Relaxed surfaces of LaPd6Ga4 (P-6m2)

Miller indices refer to the conventional cell with roughly a = 7.2 Å, c = 3.9 Å. A slab's termination, or an adsorbate's site, needn't be the most stable one. Unless it was free, the lattice is the bulk crystal's, which may come from another functional.

A (20-21) slab (12 Ga, 3 La and 18 Pd atoms), relaxed in r2SCAN with the first 17 atoms held:
33
Lattice="7.2996 0 0 3.6498 10.1561 0 0 0 22.1769" pbc="T T F"
Ga 7.3 2.613 6.602
Pd 7.3 0.057 6.982
Pd 5.888 4.689 7.203
Pd 8.711 4.689 7.203
Pd 7.3 7.277 7.157
La 3.65 7.014 7.443
Ga 5.971 9.411 7.51
Ga 8.628 9.411 7.51
Pd 2.168 1.829 7.653
Pd 5.132 1.829 7.653
Ga 3.65 3.856 7.984
Ga 7.3 5.734 9.044
Pd 7.3 3.136 9.118
Pd 3.65 0.262 9.539
Pd 5.848 7.811 9.625
Pd 8.751 7.811 9.625
La 0 0 9.868
Pd 2.198 4.965 9.964
Pd 5.102 4.965 9.964
Ga 2.253 2.394 10.103
Ga 5.046 2.394 10.103
Ga 3.65 7.007 10.574
Pd 7.3 6.249 11.608
Ga 7.3 8.902 11.615
Pd 3.65 3.418 11.962
Pd 2.151 0.809 12.067
Pd 5.148 0.809 12.067
La 7.3 3.26 12.221
Pd 5.073 8.112 12.357
Pd 9.526 8.112 12.357
Ga 2.289 5.558 12.556
Ga 5.011 5.558 12.556
Ga 3.65 10.058 13.027

A (20-21) slab with H added as an adsorbate (12 Ga, 1 H, 3 La and 18 Pd atoms), relaxed in r2SCAN with the first 17 atoms held:
34
Lattice="7.2996 0 0 3.6498 10.1561 0 0 0 22.1769" pbc="T T F"
Ga 3.65 10.039 6.641
Ga 2.289 5.534 7.086
Ga 5.011 5.534 7.086
Pd 5.083 8.095 7.289
Pd 9.516 8.095 7.289
La 7.3 3.245 7.436
Pd 2.15 0.786 7.602
Pd 5.149 0.786 7.602
Pd 3.65 3.371 7.716
Pd 7.3 6.237 8.057
Ga 7.3 8.886 8.064
Ga 3.65 7.009 9.044
Ga 2.215 2.351 9.572
Ga 5.085 2.351 9.572
Pd 2.19 4.947 9.644
Pd 5.11 4.947 9.644
La 0 0 9.808
Pd 3.657 0.215 10.116
Pd 5.831 7.838 10.057
Pd 8.735 7.816 10.1
Pd 7.293 3.16 10.436
Ga 7.298 5.735 10.564
Ga 3.685 3.868 11.686
Pd 2.192 1.831 12.006
Pd 5.137 1.827 12.004
Ga 5.984 9.436 12.181
Ga 8.615 9.404 12.192
La 3.704 7.026 12.283
Pd 8.747 4.684 12.406
Pd 5.934 4.696 12.495
Pd 7.25 7.253 12.517
Pd 7.297 0.038 12.683
Ga 7.318 2.602 12.981
H 6.052 6.236 13.408

A (20-21) slab with H added as an adsorbate (12 Ga, 1 H, 3 La and 18 Pd atoms), relaxed in r2SCAN with the first 17 atoms held:
34
Lattice="7.2996 0 0 3.6498 10.1561 0 0 0 22.1769" pbc="T T F"
Ga 3.65 10.039 6.641
Ga 2.289 5.534 7.086
Ga 5.011 5.534 7.086
Pd 5.083 8.095 7.289
Pd 9.516 8.095 7.289
La 7.3 3.245 7.436
Pd 2.15 0.786 7.602
Pd 5.149 0.786 7.602
Pd 3.65 3.371 7.716
Pd 7.3 6.237 8.057
Ga 7.3 8.886 8.064
Ga 3.65 7.009 9.044
Ga 2.215 2.351 9.572
Ga 5.085 2.351 9.572
Pd 2.19 4.947 9.644
Pd 5.11 4.947 9.644
La 0 0 9.808
Pd 3.65 0.225 10.118
Pd 5.845 7.828 10.08
Pd 8.754 7.828 10.08
Pd 7.3 3.156 10.409
Ga 7.3 5.736 10.545
Ga 3.65 3.861 11.686
Pd 2.178 1.818 12.006
Pd 5.122 1.818 12.006
Ga 5.992 9.401 12.186
Ga 8.607 9.401 12.186
La 3.65 7.012 12.259
Pd 5.912 4.687 12.477
Pd 8.687 4.687 12.477
Pd 7.3 7.219 12.526
Pd 7.3 0.007 12.688
Ga 7.3 2.562 12.968
H 7.3 5.626 13.403

A (20-21) slab with H added as an adsorbate (12 Ga, 1 H, 3 La and 18 Pd atoms), relaxed in r2SCAN with the first 17 atoms held:
34
Lattice="7.2996 0 0 3.6498 10.1561 0 0 0 22.1769" pbc="T T F"
Ga 7.3 2.613 6.602
Pd 7.3 0.057 6.982
Pd 5.888 4.689 7.203
Pd 8.711 4.689 7.203
Pd 7.3 7.277 7.157
La 3.65 7.014 7.443
Ga 5.971 9.411 7.51
Ga 8.628 9.411 7.51
Pd 2.168 1.829 7.653
Pd 5.132 1.829 7.653
Ga 3.65 3.856 7.984
Ga 7.3 5.734 9.044
Pd 7.3 3.136 9.118
Pd 3.65 0.262 9.539
Pd 5.848 7.811 9.625
Pd 8.751 7.811 9.625
La 0 0 9.868
Pd 2.203 4.953 9.988
Pd 5.097 4.953 9.988
Ga 2.242 2.38 10.115
Ga 5.057 2.38 10.115
Ga 3.65 7.029 10.566
Pd 7.3 6.292 11.612
Ga 7.3 8.976 11.649
Pd 3.65 3.455 12.015
Pd 2.193 0.915 12.187
Pd 5.106 0.915 12.187
La 7.3 3.278 12.228
Pd 5.071 8.182 12.338
Pd 9.528 8.182 12.338
Ga 2.29 5.632 12.534
Ga 5.01 5.632 12.534
H 3.65 1.944 12.954
Ga 3.65 10.146 12.985

A (20-21) slab with H added as an adsorbate (12 Ga, 1 H, 3 La and 18 Pd atoms), relaxed in r2SCAN with the first 17 atoms held:
34
Lattice="7.2996 0 0 3.6498 10.1561 0 0 0 22.1769" pbc="T T F"
Ga 3.65 10.039 6.641
Ga 2.289 5.534 7.086
Ga 5.011 5.534 7.086
Pd 5.083 8.095 7.289
Pd 9.516 8.095 7.289
La 7.3 3.245 7.436
Pd 2.15 0.786 7.602
Pd 5.149 0.786 7.602
Pd 3.65 3.371 7.716
Pd 7.3 6.237 8.057
Ga 7.3 8.886 8.064
Ga 3.65 7.009 9.044
Ga 2.215 2.351 9.572
Ga 5.085 2.351 9.572
Pd 2.19 4.947 9.644
Pd 5.11 4.947 9.644
La 0 0 9.808
Pd 3.65 0.185 10.143
Pd 5.84 7.823 10.069
Pd 8.759 7.823 10.069
Pd 7.3 3.172 10.437
Ga 7.3 5.762 10.576
Ga 3.65 3.847 11.664
Pd 2.169 1.829 12
Pd 5.131 1.829 12
Ga 5.926 9.417 12.147
Ga 8.673 9.417 12.147
La 3.65 6.956 12.234
Pd 5.894 4.694 12.427
Pd 8.706 4.694 12.427
Pd 7.3 7.286 12.539
Pd 7.3 0.071 12.702
Ga 7.3 2.622 13.004
H 7.3 8.763 13.453

A (20-21) slab with CO added as an adsorbate (1 C, 12 Ga, 3 La, 1 O and 18 Pd atoms), relaxed in r2SCAN with the first 17 atoms held:
35
Lattice="7.2996 0 0 3.6498 10.1561 0 0 0 22.1769" pbc="T T F"
Ga 3.65 10.039 6.641
Ga 2.289 5.534 7.086
Ga 5.011 5.534 7.086
Pd 5.083 8.095 7.289
Pd 9.516 8.095 7.289
La 7.3 3.245 7.436
Pd 2.15 0.786 7.602
Pd 5.149 0.786 7.602
Pd 3.65 3.371 7.716
Pd 7.3 6.237 8.057
Ga 7.3 8.886 8.064
Ga 3.65 7.009 9.044
Ga 2.215 2.351 9.572
Ga 5.085 2.351 9.572
Pd 2.19 4.947 9.644
Pd 5.11 4.947 9.644
La 0 0 9.808
Pd 3.653 0.226 10.109
Pd 5.876 7.828 10.094
Pd 8.765 7.84 10.059
Pd 7.306 3.163 10.429
Ga 7.291 5.737 10.535
Ga 3.601 3.897 11.66
Pd 5.093 1.83 12.013
Pd 2.173 1.862 12.009
Ga 8.679 9.416 12.16
Ga 6.063 9.469 12.218
Pd 5.847 4.653 12.402
La 3.942 7.033 12.432
Pd 8.657 4.754 12.509
Pd 7.35 7.268 12.533
Pd 0.041 0.045 12.655
Ga 7.277 2.582 12.97
C 8.688 6.381 13.736
O 9.571 6.698 14.481

A (20-21) slab with CO added as an adsorbate (1 C, 12 Ga, 3 La, 1 O and 18 Pd atoms), relaxed in r2SCAN with the first 17 atoms held:
35
Lattice="7.2996 0 0 3.6498 10.1561 0 0 0 22.1769" pbc="T T F"
Ga 3.65 10.039 6.641
Ga 2.289 5.534 7.086
Ga 5.011 5.534 7.086
Pd 5.083 8.095 7.289
Pd 9.516 8.095 7.289
La 7.3 3.245 7.436
Pd 2.15 0.786 7.602
Pd 5.149 0.786 7.602
Pd 3.65 3.371 7.716
Pd 7.3 6.237 8.057
Ga 7.3 8.886 8.064
Ga 3.65 7.009 9.044
Ga 2.215 2.351 9.572
Ga 5.085 2.351 9.572
Pd 2.19 4.947 9.644
Pd 5.11 4.947 9.644
La 0 0 9.808
Pd 3.65 0.214 10.116
Pd 5.858 7.81 10.112
Pd 8.741 7.809 10.114
Pd 7.3 3.158 10.428
Ga 7.299 5.728 10.563
Ga 3.651 3.864 11.671
Pd 2.175 1.838 12.003
Pd 5.126 1.837 12.003
La 3.653 7.003 12.236
Ga 8.645 9.45 12.151
Ga 5.955 9.452 12.151
Pd 5.893 4.674 12.43
Pd 8.708 4.674 12.428
Pd 7.298 7.289 12.572
Pd 7.3 0.052 12.704
Ga 7.3 2.599 13.002
C 7.29 6.885 14.425
O 7.284 6.659 15.548

A (20-21) slab (12 Ga, 3 La and 18 Pd atoms), relaxed in r2SCAN with the first 17 atoms held:
33
Lattice="7.2996 0 0 3.6498 10.1561 0 0 0 22.1769" pbc="T T F"
Ga 3.65 10.039 6.641
Ga 2.289 5.534 7.086
Ga 5.011 5.534 7.086
Pd 5.083 8.095 7.289
Pd 9.516 8.095 7.289
La 7.3 3.245 7.436
Pd 2.15 0.786 7.602
Pd 5.149 0.786 7.602
Pd 3.65 3.371 7.716
Pd 7.3 6.237 8.057
Ga 7.3 8.886 8.064
Ga 3.65 7.009 9.044
Ga 2.215 2.351 9.572
Ga 5.085 2.351 9.572
Pd 2.19 4.947 9.644
Pd 5.11 4.947 9.644
La 0 0 9.808
Pd 3.652 0.201 10.118
Pd 5.835 7.823 10.084
Pd 8.766 7.822 10.086
Pd 7.3 3.17 10.437
Ga 7.299 5.749 10.567
Ga 3.65 3.845 11.68
Pd 2.168 1.815 11.998
Pd 5.138 1.814 11.997
La 3.651 7.002 12.239
Ga 5.975 9.408 12.181
Ga 8.624 9.408 12.184
Pd 5.898 4.682 12.429
Pd 8.702 4.687 12.429
Pd 7.302 7.254 12.507
Pd 7.3 0.045 12.705
Ga 7.303 2.61 13.003
